Relaxed point defects in Y2ZnSe4 (Pnma)

Each is one defect in a periodic cell, named by the atoms that it adds and removes. Nearby atoms may have rearranged, and its site needn't be the most stable one. Unless it was free, the lattice is the bulk crystal's, which may come from another functional.

One Se vacancy (Se31Y16Zn8, charge +2), loosely relaxed in r2SCAN+rVV10:
55
Lattice="0 8.1738 -6.5776 0 8.1738 6.5776 14.05 0 0" pbc="T T T"
Se 9.383 8.255 -4.934
Se 13.06 10.18 -4.926
Se 5.67 6.135 -4.776
Zn 0.92 10.847 -3.678
Y 7.02 8.176 -3.319
Y 10.689 10.19 -3.263
Y 3.42 5.87 -3.101
Zn 12.729 6.148 -2.684
Se 1.001 6.173 -1.751
Se 8.253 10.208 -1.795
Se 4.611 8.071 -1.735
Se 4.634 12.353 -1.702
Se 4.9 4.183 -1.583
Se 11.695 4.162 -1.64
Se 8.088 6.181 -1.644
Se 11.688 8.083 -1.591
Se 11.718 12.285 -1.586
Se 8.001 14.303 -1.584
Se 1.27 10.213 -1.468
Se 1.342 1.95 -1.438
Zn 5.885 6.303 -0.579
Zn 5.744 14.25 -0.598
Y 3.845 2.152 -0.132
Y 0.02 4.082 -0.107
Y 10.359 6.11 0.032
Y 14.025 8.167 0.03
Y 3.746 10.23 -0.016
Y 10.303 14.257 0.012
Y 14.044 12.262 0.079
Zn 8.296 2.048 0.61
Zn 8.267 10.129 0.593
Se 12.837 6.057 1.484
Se 12.799 14.38 1.485
Se 5.991 2.037 1.61
Se 2.409 3.963 1.577
Se 2.384 8.251 1.577
Se 6.019 10.237 1.629
Se 9.434 12.104 1.586
Se 9.387 3.984 1.682
Se 9.365 8.225 1.683
Se 2.382 12.146 1.665
Se 5.756 6.165 1.795
Se 13.087 10.199 1.754
Zn 1.322 10.152 2.708
Y 7.165 12.298 3.199
Y 7.026 4.099 3.284
Y 3.322 6.157 3.269
Y 7.021 8.197 3.33
Y 10.709 10.217 3.261
Zn 12.791 6.004 3.871
Se 11.545 7.961 4.809
Se 8.302 10.256 4.788
Se 1.001 6.141 4.936
Se 4.62 8.058 4.971
Y 13.75 8.189 6.342

One Se vacancy (Se31Y16Zn8, charge -2), loosely relaxed in r2SCAN+rVV10:
55
Lattice="0 8.1738 -6.5776 0 8.1738 6.5776 14.05 0 0" pbc="T T T"
Se 9.349 8.211 -5.048
Se 2.429 8.286 -4.964
Se 13.036 10.218 -4.892
Se 5.784 6.13 -4.828
Zn 1.263 10.214 -3.914
Y 7.051 8.306 -3.425
Y 10.469 10.216 -3.443
Y 7.066 4.1 -3.265
Y 3.402 6.133 -3.309
Zn 12.808 6.152 -2.672
Se 4.661 8.175 -1.755
Se 1.047 6.149 -1.684
Se 8.059 6.24 -1.666
Se 11.696 8.12 -1.67
Se 8.236 10.213 -1.719
Se 4.669 12.268 -1.749
Se 11.687 12.307 -1.663
Se 8.052 14.203 -1.659
Se 8.162 2.044 -1.646
Se 4.712 4.232 -1.622
Se 11.75 4.173 -1.62
Se 1.405 2.045 -1.474
Se 1.271 10.216 -1.506
Zn 5.812 6.264 -0.658
Zn 5.803 14.191 -0.657
Y 0.046 0.01 0.003
Y 3.892 2.044 0.028
Y 0.043 4.08 0.004
Y 10.34 6.144 -0.026
Y 14.007 8.187 -0.007
Y 3.717 10.215 0.024
Y 14.008 12.246 -0.008
Y 10.337 14.294 -0.03
Zn 8.361 10.203 0.665
Zn 7.527 2.045 0.962
Se 9.341 4.053 1.534
Se 12.808 6.12 1.508
Se 12.806 14.317 1.498
Se 2.43 3.974 1.613
Se 2.341 8.26 1.624
Se 6.043 10.217 1.615
Se 2.346 12.177 1.622
Se 5.787 6.135 1.75
Se 9.436 8.235 1.734
Se 12.998 10.22 1.732
Se 9.427 12.185 1.72
Zn 1.232 10.219 2.684
Y 7.055 3.957 3.162
Y 3.403 6.124 3.266
Y 7.064 8.164 3.315
Y 10.58 10.219 3.412
Zn 12.807 6.101 3.92
Se 1.049 6.112 4.896
Se 4.7 8.04 4.944
Se 11.757 8.088 4.958

One Se vacancy (Se31Y16Zn8, charge -1, atomic moments summing to 0.6 μB), loosely relaxed in r2SCAN+rVV10:
55
Lattice="0 8.1738 -6.5776 0 8.1738 6.5776 14.05 0 0" pbc="T T T"
Y 0.043 8.17 -6.575
Se 2.433 8.29 -4.965
Se 9.332 8.289 -5.017
Se 13.055 10.217 -4.898
Se 5.78 6.124 -4.819
Zn 1.271 10.211 -3.907
Y 7.058 8.251 -3.383
Y 10.6 10.221 -3.39
Y 7.065 4.074 -3.273
Y 3.368 6.124 -3.311
Zn 12.791 6.155 -2.667
Se 4.671 8.148 -1.76
Se 8.27 10.216 -1.76
Se 1.033 6.151 -1.685
Se 8.064 6.212 -1.66
Se 4.68 12.289 -1.749
Se 8.064 14.227 -1.658
Se 4.708 4.222 -1.635
Se 11.733 4.181 -1.604
Se 11.679 8.104 -1.642
Se 11.674 12.336 -1.635
Se 1.375 2.044 -1.49
Se 1.264 10.217 -1.504
Zn 5.807 6.236 -0.655
Zn 5.809 14.206 -0.651
Y 3.818 2.04 -0.018
Y 0.039 4.09 0.002
Y 10.345 6.122 0.024
Y 14.013 8.191 -0.004
Y 3.707 10.213 -0.001
Y 14.013 12.242 -0.003
Y 10.343 14.324 0.02
Zn 8.348 10.223 0.638
Zn 7.48 2.045 0.877
Se 12.816 6.122 1.513
Se 12.813 14.311 1.504
Se 2.434 3.962 1.607
Se 9.325 3.975 1.557
Se 2.354 8.26 1.614
Se 6.036 10.218 1.596
Se 2.359 12.169 1.609
Se 9.423 8.259 1.715
Se 13.011 10.217 1.725
Se 9.423 12.181 1.711
Se 5.782 6.141 1.755
Zn 1.248 10.214 2.668
Y 7.06 4.011 3.196
Y 3.372 6.127 3.265
Y 7.063 8.188 3.306
Y 10.628 10.22 3.4
Zn 12.801 6.109 3.923
Se 1.042 6.107 4.9
Se 4.699 8.039 4.933
Se 8.202 10.217 4.908
Se 11.743 8.086 4.968

One Y vacancy (Se32Y15Zn8, charge -3), loosely relaxed in r2SCAN+rVV10:
55
Lattice="0 8.1738 -6.5776 0 8.1738 6.5776 14.05 0 0" pbc="T T T"
Se 2.313 8.181 -4.886
Se 9.422 8.263 -4.913
Se 13.042 10.216 -4.886
Se 5.801 6.123 -4.841
Zn 1.383 10.217 -3.973
Y 6.992 8.238 -3.378
Y 3.377 6.142 -3.296
Y 10.741 10.223 -3.296
Y 6.928 4.101 -3.211
Zn 12.813 6.127 -2.679
Se 8.309 10.218 -1.788
Se 4.635 4.188 -1.662
Se 1.016 6.127 -1.672
Se 8.071 6.184 -1.65
Se 4.699 8.13 -1.669
Se 4.699 12.293 -1.669
Se 11.694 4.196 -1.605
Se 11.703 8.09 -1.627
Se 11.699 12.354 -1.623
Se 8.068 14.25 -1.645
Se 1.264 2.047 -1.497
Se 1.247 10.217 -1.514
Zn 5.754 6.089 -0.693
Zn 5.751 14.323 -0.684
Y 0.117 0.042 0.016
Y 0.113 4.046 0.018
Y 10.35 6.147 0.007
Y 0.017 8.163 0.002
Y 3.671 10.212 0.002
Y 0.017 12.272 0.001
Y 10.353 14.298 0.006
Zn 8.289 10.224 0.623
Zn 8.209 2.034 0.651
Se 12.773 6.131 1.495
Se 12.775 14.304 1.496
Se 5.966 2.042 1.556
Se 9.409 3.992 1.65
Se 2.33 8.281 1.642
Se 6.012 10.216 1.608
Se 12.987 10.219 1.638
Se 2.343 12.163 1.624
Se 2.311 4.08 1.689
Se 5.801 6.137 1.728
Se 9.365 8.268 1.695
Se 9.36 12.177 1.69
Zn 1.198 10.232 2.732
Y 6.991 4.021 3.199
Y 3.377 6.112 3.278
Y 10.708 10.225 3.326
Y 6.929 8.156 3.367
Zn 12.806 6.15 3.898
Se 8.288 10.216 4.811
Se 1.013 6.131 4.902
Se 4.64 8.054 4.915
Se 11.697 8.078 4.97

One Y vacancy (Se32Y15Zn8, charge -2, atomic moments summing to 0.6 μB), relaxed in r2SCAN+rVV10:
55
Lattice="0 8.1738 -6.5776 0 8.1738 6.5776 14.05 0 0" pbc="T T T"
Se 2.332 8.174 -4.933
Se 9.423 8.263 -4.909
Se 13.068 10.216 -4.873
Se 5.79 6.112 -4.838
Zn 1.407 10.207 -3.984
Y 6.996 8.236 -3.381
Y 3.382 6.12 -3.278
Y 10.734 10.223 -3.291
Y 6.95 4.1 -3.211
Zn 12.795 6.14 -2.679
Se 8.301 10.217 -1.79
Se 1.014 6.138 -1.684
Se 4.688 8.128 -1.684
Se 4.688 12.3 -1.683
Se 4.63 4.188 -1.632
Se 11.682 4.204 -1.614
Se 8.06 6.186 -1.64
Se 11.701 8.098 -1.614
Se 11.699 12.349 -1.613
Se 8.06 14.249 -1.638
Se 1.247 2.044 -1.485
Se 1.265 10.217 -1.532
Zn 5.753 6.109 -0.684
Zn 5.751 14.316 -0.683
Y 0.06 0.031 -0.003
Y 0.055 4.053 -0.004
Y 10.34 6.15 0.012
Y 0.014 8.172 0.002
Y 3.694 10.212 -0.002
Y 0.015 12.263 0.001
Y 10.342 14.295 0.012
Zn 8.285 10.226 0.618
Zn 8.217 2.036 0.66
Se 12.78 6.134 1.495
Se 12.78 14.301 1.495
Se 5.962 2.042 1.551
Se 2.331 4.073 1.644
Se 2.345 8.275 1.636
Se 6.013 10.216 1.623
Se 2.354 12.161 1.625
Se 9.413 3.993 1.655
Se 5.791 6.148 1.739
Se 9.365 8.273 1.694
Se 13.02 10.22 1.673
Se 9.359 12.174 1.694
Zn 1.244 10.222 2.724
Y 6.996 4.022 3.196
Y 3.383 6.135 3.297
Y 10.7 10.224 3.321
Y 6.954 8.159 3.365
Zn 12.792 6.143 3.9
Se 8.289 10.216 4.818
Se 1.014 6.12 4.888
Se 4.632 8.065 4.936
Se 11.684 8.073 4.965

One Zn vacancy (Se32Y16Zn7, charge -2), relaxed in r2SCAN+rVV10:
55
Lattice="0 8.1738 -6.5776 0 8.1738 6.5776 14.05 0 0" pbc="T T T"
Y 0.038 8.2 -6.451
Se 2.407 8.183 -5.01
Se 9.362 8.254 -4.904
Se 12.98 10.218 -4.92
Se 5.791 6.135 -4.803
Y 3.297 6.185 -3.343
Y 7.021 8.172 -3.266
Y 10.78 10.223 -3.336
Y 7.021 12.261 -3.266
Zn 12.794 6.136 -2.668
Se 8.308 10.217 -1.783
Se 4.661 4.15 -1.695
Se 1.001 6.095 -1.676
Se 11.703 4.185 -1.594
Se 8.042 6.116 -1.598
Se 4.676 8.067 -1.648
Se 11.675 8.086 -1.619
Se 1.253 10.216 -1.574
Se 4.683 12.361 -1.642
Se 11.675 12.361 -1.619
Se 8.041 14.319 -1.598
Se 1.23 2.043 -1.491
Zn 5.739 6.078 -0.625
Zn 5.733 14.357 -0.633
Y 0.051 8.228 -0.066
Y 3.58 10.212 -0.055
Y 0.051 12.205 -0.066
Y 10.379 6.136 0.014
Y 10.378 14.309 0.013
Y 3.609 2.039 0.075
Y 0.038 4.06 0.126
Zn 8.285 2.049 0.625
Zn 8.283 10.225 0.622
Se 12.793 6.188 1.506
Se 12.792 14.247 1.507
Se 6.016 2.042 1.62
Se 2.407 4.063 1.571
Se 2.355 8.257 1.64
Se 5.992 10.217 1.577
Se 2.356 12.163 1.64
Se 9.358 4.015 1.671
Se 9.388 8.275 1.685
Se 13.026 10.216 1.684
Se 9.386 12.17 1.683
Se 5.79 6.125 1.781
Zn 1.254 10.206 2.685
Y 3.297 6.063 3.235
Y 6.996 8.181 3.287
Y 10.742 10.222 3.333
Y 6.997 12.254 3.287
Zn 12.794 6.142 3.909
Se 8.281 10.217 4.799
Se 1.001 6.165 4.901
Se 4.648 8.109 4.872
Se 11.706 8.087 4.982

One Zn vacancy (Se32Y16Zn7, charge -1, atomic moments summing to 0.6 μB), loosely relaxed in r2SCAN+rVV10:
55
Lattice="0 8.1738 -6.5776 0 8.1738 6.5776 14.05 0 0" pbc="T T T"
Y 14.023 8.21 -6.514
Se 2.398 8.18 -5.042
Se 9.382 8.263 -4.903
Se 13.069 10.22 -4.865
Se 5.779 6.133 -4.792
Y 3.312 6.149 -3.305
Y 7.036 8.18 -3.271
Y 10.791 10.224 -3.321
Y 7.035 12.254 -3.271
Zn 12.788 6.142 -2.67
Se 8.315 10.218 -1.784
Se 4.657 4.173 -1.659
Se 1.01 6.103 -1.668
Se 4.673 8.078 -1.667
Se 4.675 12.343 -1.665
Se 11.68 4.192 -1.609
Se 8.04 6.12 -1.598
Se 11.68 8.085 -1.614
Se 1.261 10.218 -1.594
Se 11.682 12.364 -1.615
Se 8.038 14.316 -1.599
Se 1.24 2.043 -1.496
Zn 5.756 6.118 -0.615
Zn 5.752 14.301 -0.62
Y 0.047 8.242 -0.053
Y 3.584 10.212 -0.052
Y 0.046 12.193 -0.051
Y 3.654 2.04 0.022
Y 10.368 6.14 0.021
Y 10.366 14.305 0.021
Y 14.029 4.054 0.065
Zn 8.286 2.046 0.625
Zn 8.255 10.222 0.618
Se 2.399 4.068 1.542
Se 12.801 6.174 1.505
Se 12.798 14.264 1.505
Se 6.01 2.043 1.613
Se 2.359 8.252 1.643
Se 5.974 10.217 1.602
Se 2.359 12.17 1.643
Se 9.375 4.005 1.669
Se 9.373 8.276 1.679
Se 13.023 10.217 1.697
Se 9.368 12.167 1.674
Se 5.78 6.129 1.789
Zn 1.258 10.207 2.681
Y 3.31 6.098 3.271
Y 7.008 8.182 3.292
Y 10.725 10.225 3.319
Y 7.008 12.254 3.292
Zn 12.79 6.141 3.908
Se 8.276 10.217 4.8
Se 1.012 6.16 4.914
Se 4.65 8.079 4.916
Se 11.679 8.082 4.966

One interstitial Se atom (Se33Y16Zn8, charge -2), loosely relaxed in r2SCAN+rVV10:
57
Lattice="0 8.1738 -6.5776 0 8.1738 6.5776 14.05 0 0" pbc="T T T"
Se 9.336 8.036 -4.936
Se 2.357 8.249 -4.94
Se 13.065 10.211 -4.911
Se 5.621 6.132 -4.685
Zn 1.294 10.246 -3.93
Y 10.706 10.071 -3.373
Y 6.996 8.187 -3.3
Y 3.282 6.125 -3.2
Zn 12.625 6.124 -2.781
Se 8.294 10.263 -1.882
Se 0.891 6.131 -1.776
Se 4.621 12.295 -1.776
Se 11.82 12.243 -1.71
Se 4.655 4.167 -1.637
Se 11.609 4.232 -1.589
Se 8.057 6.133 -1.594
Se 11.611 8.026 -1.604
Se 4.646 8.093 -1.648
Se 1.266 2.033 -1.515
Se 1.268 10.232 -1.527
Se 7.491 14.309 -1.152
Zn 5.803 6.133 -0.64
Zn 5.209 14.307 -0.486
Y 10.201 14.311 -0.517
Y 14.006 4.075 -0.069
Y 14.004 8.192 -0.074
Y 3.723 1.993 -0.013
Y 3.725 10.259 -0.014
Y 0.004 12.284 0.004
Y 14.048 16.328 0.006
Y 10.25 6.135 0.363
Zn 8.182 1.679 0.496
Zn 8.185 10.587 0.502
Se 9.446 3.555 1.312
Se 9.449 8.709 1.321
Se 12.635 14.305 1.376
Se 2.343 4.011 1.543
Se 12.89 6.134 1.496
Se 6.017 2.093 1.62
Se 2.331 8.25 1.552
Se 6.018 10.168 1.619
Se 2.361 12.172 1.639
Se 9.334 12.408 1.639
Se 5.776 6.131 1.749
Se 13.065 10.231 1.664
Zn 1.285 10.182 2.663
Y 7.363 4.275 3.22
Y 3.365 6.13 3.223
Se 9.512 6.13 3.157
Y 7.36 7.986 3.22
Y 10.705 10.378 3.201
Y 6.995 12.25 3.279
Zn 12.847 6.139 3.895
Se 8.297 10.171 4.691
Se 4.614 8.144 4.792
Se 1.074 6.135 4.915
Se 11.821 8.204 4.865

One interstitial Se atom (Se33Y16Zn8, charge -1, atomic moments summing to 0.7 μB), relaxed in r2SCAN+rVV10:
57
Lattice="0 8.1738 -6.5776 0 8.1738 6.5776 14.05 0 0" pbc="T T T"
Se 2.375 8.259 -4.96
Se 9.373 8.102 -4.924
Se 13.064 10.21 -4.922
Se 5.665 6.131 -4.755
Zn 1.288 10.235 -3.932
Y 10.721 10.133 -3.366
Y 7.003 8.196 -3.321
Y 3.292 6.127 -3.243
Zn 12.68 6.135 -2.767
Se 8.304 10.248 -1.874
Se 0.928 6.133 -1.758
Se 4.611 12.294 -1.792
Se 4.667 4.176 -1.664
Se 4.658 8.087 -1.675
Se 11.819 12.262 -1.689
Se 11.625 4.226 -1.621
Se 8.05 6.132 -1.642
Se 11.623 8.043 -1.633
Se 1.268 2.052 -1.523
Se 1.272 10.217 -1.534
Se 7.55 14.335 -1.106
Zn 5.804 6.134 -0.65
Zn 5.131 14.299 -0.523
Y 10.29 14.307 -0.342
Y 14.004 4.084 -0.063
Y 13.998 8.188 -0.071
Y 3.715 2.023 -0.027
Y 3.718 10.228 -0.027
Y 0.033 12.279 -0.011
Y 10.264 6.133 0.195
Zn 8.212 1.747 0.511
Zn 8.226 10.495 0.509
Se 9.416 3.673 1.357
Se 9.437 8.586 1.375
Se 12.701 14.305 1.399
Se 2.336 4.007 1.54
Se 12.813 6.136 1.492
Se 2.323 8.254 1.547
Se 6.015 2.088 1.601
Se 6.021 10.171 1.594
Se 2.386 12.167 1.619
Se 9.362 12.336 1.64
Se 5.777 6.132 1.745
Se 13.067 10.237 1.654
Zn 1.285 10.197 2.659
Y 3.338 6.131 3.178
Y 7.252 8.045 3.25
Y 10.722 10.323 3.212
Y 7.241 4.217 3.262
Y 7.001 12.238 3.257
Se 9.32 6.105 3.42
Zn 12.845 6.139 3.896
Se 8.306 10.185 4.705
Se 4.605 8.136 4.782
Se 1.075 6.138 4.889
Se 11.809 8.182 4.882
Y 0.019 8.164 6.566

One interstitial Y atom (Se32Y17Zn8, charge +3), relaxed in r2SCAN+rVV10:
57
Lattice="0 8.1738 -6.5776 0 8.1738 6.5776 14.05 0 0" pbc="T T T"
Se 2.404 8.22 -4.952
Se 9.408 8.336 -4.923
Se 13.015 10.18 -4.858
Se 5.823 6.111 -4.787
Se 5.836 10.172 -4.804
Zn 1.456 10.17 -3.863
Y 3.384 6.066 -3.314
Y 6.996 8.116 -3.205
Y 6.99 12.234 -3.207
Y 10.757 10.184 -2.968
Zn 12.912 6.152 -2.713
Se 11.728 4.075 -1.659
Se 1.061 6.089 -1.692
Se 4.663 8.024 -1.654
Se 8.262 10.176 -1.74
Se 4.701 4.137 -1.648
Se 8.069 6.073 -1.595
Se 11.722 7.969 -1.595
Se 4.668 12.328 -1.642
Se 11.724 12.384 -1.581
Se 8.073 14.276 -1.599
Se 1.237 2.008 -1.501
Se 1.257 10.18 -1.505
Zn 5.778 6.093 -0.602
Zn 5.783 14.264 -0.602
Y 3.689 1.999 -0.079
Y 10.82 2.006 -0.016
Y 0.13 4.102 0.02
Y 10.341 6.107 0.032
Y 0.071 8.117 0.021
Y 3.724 10.169 -0.018
Y 0.082 12.247 0.025
Y 10.347 14.255 0.028
Y 0.13 16.26 0.02
Zn 7.883 1.995 0.647
Zn 8.196 10.186 0.645
Se 12.778 6.08 1.499
Se 12.781 14.282 1.498
Se 9.402 3.846 1.646
Se 2.406 3.951 1.627
Se 2.403 8.219 1.622
Se 9.346 8.207 1.635
Se 2.418 12.13 1.615
Se 9.337 12.162 1.635
Se 5.986 10.173 1.683
Se 13.137 10.184 1.662
Se 5.825 6.073 1.791
Zn 1.372 10.179 2.684
Y 10.748 10.185 2.967
Y 3.386 6.107 3.264
Y 7.02 8.114 3.305
Y 7.013 12.237 3.303
Zn 12.914 6.023 3.863
Se 8.408 10.178 4.837
Se 1.062 6.1 4.886
Se 4.699 8.044 4.921
Se 11.735 8.11 4.911

One interstitial Y atom (Se32Y17Zn8, charge +2, atomic moments summing to 0.7 μB), relaxed in r2SCAN+rVV10:
57
Lattice="0 8.1738 -6.5776 0 8.1738 6.5776 14.05 0 0" pbc="T T T"
Se 2.407 8.213 -4.954
Se 9.364 8.297 -4.942
Se 13.052 10.181 -4.855
Se 5.819 6.111 -4.783
Se 5.833 10.174 -4.797
Zn 1.457 10.177 -3.881
Y 3.383 6.062 -3.309
Y 7.01 8.121 -3.206
Y 7.009 12.231 -3.208
Y 10.736 10.181 -3.107
Zn 12.917 6.185 -2.694
Se 4.71 4.132 -1.651
Se 11.744 4.121 -1.654
Se 1.073 6.095 -1.675
Se 8.28 10.176 -1.74
Se 1.073 14.263 -1.674
Se 8.072 6.076 -1.597
Se 4.668 8.021 -1.648
Se 11.717 8.007 -1.599
Se 4.674 12.329 -1.639
Se 11.719 12.354 -1.598
Se 8.074 14.278 -1.598
Se 1.245 2.006 -1.507
Se 1.268 10.178 -1.511
Zn 5.788 6.089 -0.599
Zn 5.789 14.266 -0.599
Y 3.686 1.999 -0.072
Y 10.816 2.005 -0.024
Y 0.106 4.085 0.018
Y 10.363 6.116 0.025
Y 0.054 8.128 0.018
Y 3.72 10.17 -0.013
Y 0.056 12.23 0.017
Y 10.367 14.247 0.023
Y 0.103 16.274 0.019
Zn 7.885 2 0.649
Zn 8.222 10.18 0.647
Se 12.793 6.08 1.506
Se 12.794 14.274 1.509
Se 9.357 3.885 1.626
Se 2.412 3.963 1.616
Se 2.395 8.223 1.625
Se 9.361 8.21 1.649
Se 2.406 12.131 1.613
Se 9.357 12.149 1.643
Se 5.99 10.175 1.672
Se 13.106 10.18 1.668
Se 5.819 6.072 1.795
Zn 1.333 10.181 2.674
Y 10.739 10.184 3.099
Y 3.384 6.107 3.268
Y 7.034 8.119 3.296
Y 7.033 12.235 3.293
Zn 12.919 6.003 3.88
Se 8.354 10.177 4.84
Se 4.702 8.045 4.918
Se 11.75 8.064 4.917

One interstitial Zn atom (Se32Y16Zn9, charge +1, atomic moments summing to 0.7 μB), loosely relaxed in r2SCAN+rVV10:
57
Lattice="0 8.1738 -6.5776 0 8.1738 6.5776 14.05 0 0" pbc="T T T"
Zn 4.712 8.094 -5.701
Se 2.304 8.241 -4.902
Se 9.422 8.231 -4.879
Se 13.051 10.194 -4.873
Se 5.767 6.115 -4.85
Zn 1.258 10.316 -3.885
Y 10.742 10.229 -3.271
Y 7.1 4.047 -3.241
Y 3.25 6.083 -3.228
Y 7.12 8.197 -3.217
Zn 12.731 6.147 -2.672
Se 8.302 10.257 -1.762
Se 4.722 4.228 -1.704
Se 0.967 6.118 -1.673
Se 4.666 8.107 -1.731
Se 4.651 12.293 -1.742
Se 8.086 14.277 -1.655
Se 1.135 2.056 -1.562
Se 11.633 4.191 -1.622
Se 8.048 6.125 -1.585
Se 11.683 8.101 -1.607
Se 11.703 12.342 -1.617
Se 1.281 10.205 -1.502
Zn 5.858 14.12 -0.731
Zn 5.765 6.207 -0.63
Y 3.546 2.223 -0.139
Y 13.969 4.086 0.003
Y 10.367 6.15 0.033
Y 14.044 8.178 0.01
Y 3.702 10.198 -0.005
Y 0.019 12.267 -0.014
Y 10.394 14.284 0.023
Zn 8.366 1.997 0.629
Zn 8.299 10.226 0.634
Se 12.777 6.146 1.533
Se 12.806 14.29 1.515
Se 6.025 1.979 1.559
Se 2.31 4.057 1.601
Se 2.364 8.279 1.628
Se 6.019 10.241 1.617
Se 2.392 12.188 1.597
Se 9.393 3.982 1.652
Se 9.396 8.273 1.671
Se 13.027 10.235 1.659
Se 9.396 12.176 1.681
Se 5.757 6.118 1.759
Zn 1.254 10.248 2.628
Y 7.035 4.07 3.239
Y 3.319 6.137 3.257
Y 7.041 8.159 3.259
Y 10.745 10.209 3.305
Zn 12.783 6.134 3.928
Se 8.3 10.177 4.81
Se 1.03 6.141 4.891
Se 4.673 8.073 4.889
Se 11.669 8.078 4.968
Y 14.036 8.169 6.559

Se in place of one Y atom (Se33Y15Zn8, charge -1), loosely relaxed in r2SCAN+rVV10:
56
Lattice="0 8.1738 -6.5776 0 8.1738 6.5776 14.05 0 0" pbc="T T T"
Se 9.431 8.271 -4.896
Se 13.041 10.229 -4.893
Se 5.768 6.113 -4.815
Se 2.218 8.315 -4.658
Zn 1.237 10.484 -3.857
Y 7.002 8.243 -3.375
Y 10.724 10.238 -3.28
Y 6.978 4.089 -3.2
Y 3.437 6.008 -3.175
Zn 12.815 6.174 -2.666
Se 8.297 10.224 -1.786
Se 1.023 6.183 -1.669
Se 4.693 8.097 -1.674
Se 4.689 12.268 -1.711
Se 0.997 2.189 -1.569
Se 4.682 4.138 -1.602
Se 11.722 4.226 -1.599
Se 8.062 6.19 -1.643
Se 11.709 8.117 -1.611
Se 11.69 12.339 -1.578
Se 8.075 14.235 -1.644
Se 1.274 10.251 -1.469
Zn 5.773 6.092 -0.661
Zn 5.826 14.157 -0.628
Se 2.912 0.892 -0.344
Y 10.332 6.153 -0.011
Y 0.004 8.216 0.008
Y 3.739 10.198 -0.002
Y 0.013 12.285 0.028
Y 10.345 14.306 0.038
Y 0.007 4.193 0.134
Zn 8.302 10.254 0.612
Zn 8.227 2.033 0.662
Se 5.97 2.031 1.537
Se 2.365 4.058 1.55
Se 12.738 6.226 1.539
Se 12.8 14.329 1.51
Se 9.424 4.001 1.645
Se 2.372 8.266 1.637
Se 6.039 10.205 1.634
Se 2.399 12.191 1.609
Se 9.454 8.315 1.661
Se 13.051 10.25 1.704
Se 9.376 12.186 1.709
Se 5.809 6.166 1.756
Zn 1.318 10.228 2.624
Y 7.008 4.01 3.171
Y 3.347 6.03 3.209
Y 7.141 8.159 3.266
Y 10.741 10.263 3.349
Zn 12.757 6.12 3.938
Se 4.78 7.932 4.846
Se 8.323 10.206 4.821
Se 1.005 6.095 4.862
Se 11.691 8.081 4.988
Y 0.067 8.156 6.542

Se in place of one Y atom (Se33Y15Zn8, charge -3), loosely relaxed in r2SCAN+rVV10:
56
Lattice="0 8.1738 -6.5776 0 8.1738 6.5776 14.05 0 0" pbc="T T T"
Y 0.269 8.18 -6.557
Se 3.095 7.988 -5.892
Se 5.998 6.109 -4.905
Se 9.452 8.303 -4.931
Se 1.594 8.268 -4.068
Zn 1.089 10.666 -3.804
Y 3.463 6.232 -3.538
Y 7.034 8.263 -3.396
Y 10.741 10.256 -3.297
Y 6.965 4.11 -3.204
Zn 12.918 6.136 -2.674
Se 4.61 4.263 -1.773
Se 4.693 8.194 -1.759
Se 8.305 10.258 -1.808
Se 11.7 4.228 -1.652
Se 11.756 8.109 -1.661
Se 4.725 12.333 -1.687
Se 1.1 6.09 -1.628
Se 8.054 6.213 -1.633
Se 11.68 12.363 -1.612
Se 1.266 2.069 -1.527
Se 1.219 10.296 -1.406
Zn 5.69 6.143 -0.747
Zn 5.871 14.326 -0.739
Y 0.088 4.046 -0.04
Y 10.37 6.169 -0.043
Y 0.039 8.137 0.009
Y 3.698 10.245 -0.008
Y 10.367 14.335 0.001
Y 14.025 12.304 0.056
Zn 8.247 2.073 0.63
Zn 8.324 10.263 0.602
Se 6 2.055 1.512
Se 12.766 6.128 1.482
Se 12.769 14.342 1.497
Se 12.949 2.11 1.602
Se 9.422 4.031 1.623
Se 2.354 4.092 1.605
Se 2.372 8.302 1.624
Se 9.417 8.298 1.648
Se 6.042 10.236 1.586
Se 12.996 10.199 1.64
Se 2.336 12.175 1.617
Se 5.782 6.156 1.683
Se 9.404 12.186 1.687
Zn 1.201 10.23 2.711
Y 6.998 4.045 3.142
Y 3.37 6.114 3.258
Y 7.015 8.157 3.27
Y 10.74 10.226 3.332
Zn 12.763 6.158 3.887
Se 0.975 6.069 4.823
Se 8.146 6.084 4.84
Se 4.73 8.056 4.829
Se 8.311 10.201 4.788
Se 11.765 8.109 4.997

Se in place of one Y atom (Se33Y15Zn8, charge -5), loosely relaxed in r2SCAN+rVV10:
56
Lattice="0 8.1738 -6.5776 0 8.1738 6.5776 14.05 0 0" pbc="T T T"
Se 9.143 8.262 -4.83
Se 12.684 10.772 -4.452
Se 3.651 8.459 -4.253
Zn 1.101 10.204 -3.953
Y 6.442 8.28 -3.489
Y 7.103 4.054 -3.22
Y 3.357 5.972 -3.214
Y 10.543 10.186 -3.155
Zn 12.791 5.987 -2.726
Se 7.99 10.119 -1.786
Se 4.622 12.29 -1.765
Se 0.977 6.003 -1.678
Se 8.087 6.212 -1.725
Se 11.674 8.004 -1.663
Se 4.777 4.046 -1.603
Se 11.657 4.065 -1.632
Se 1.223 10.183 -1.552
Se 11.488 12.414 -1.516
Se 8.023 14.266 -1.545
Se 4.738 7.789 -1.275
Zn 5.713 14.22 -0.647
Zn 5.993 5.863 -0.504
Y 14.043 8.089 -0.062
Y 3.679 10.143 -0.123
Y 13.978 12.406 -0.145
Y 3.404 1.855 0.028
Y 0.016 3.559 -0.043
Y 10.381 6.079 -0.039
Y 10.418 14.446 0.119
Se 0.894 0.819 0.621
Zn 8.358 2.112 0.601
Zn 8.139 10.215 0.612
Se 2.439 12.36 1.26
Se 6.068 2.321 1.355
Se 12.791 6.063 1.41
Se 2.346 8.284 1.529
Se 13.019 10.241 1.507
Se 12.794 14.332 1.502
Se 2.348 4.076 1.564
Se 9.297 8.236 1.587
Se 9.363 12.099 1.62
Se 9.357 4.072 1.708
Se 5.915 10.182 1.706
Se 5.834 14.032 1.74
Se 5.763 6.14 1.865
Zn 1.321 10.438 2.304
Y 10.789 10.11 3.233
Y 7.018 4.095 3.286
Y 3.191 6.118 3.254
Y 7.018 8.137 3.345
Zn 12.671 6.118 3.846
Se 1.509 10.47 4.577
Se 0.905 6.141 4.726
Se 8.363 10.161 4.776
Se 4.647 8.011 4.919
Se 11.579 8.051 4.884
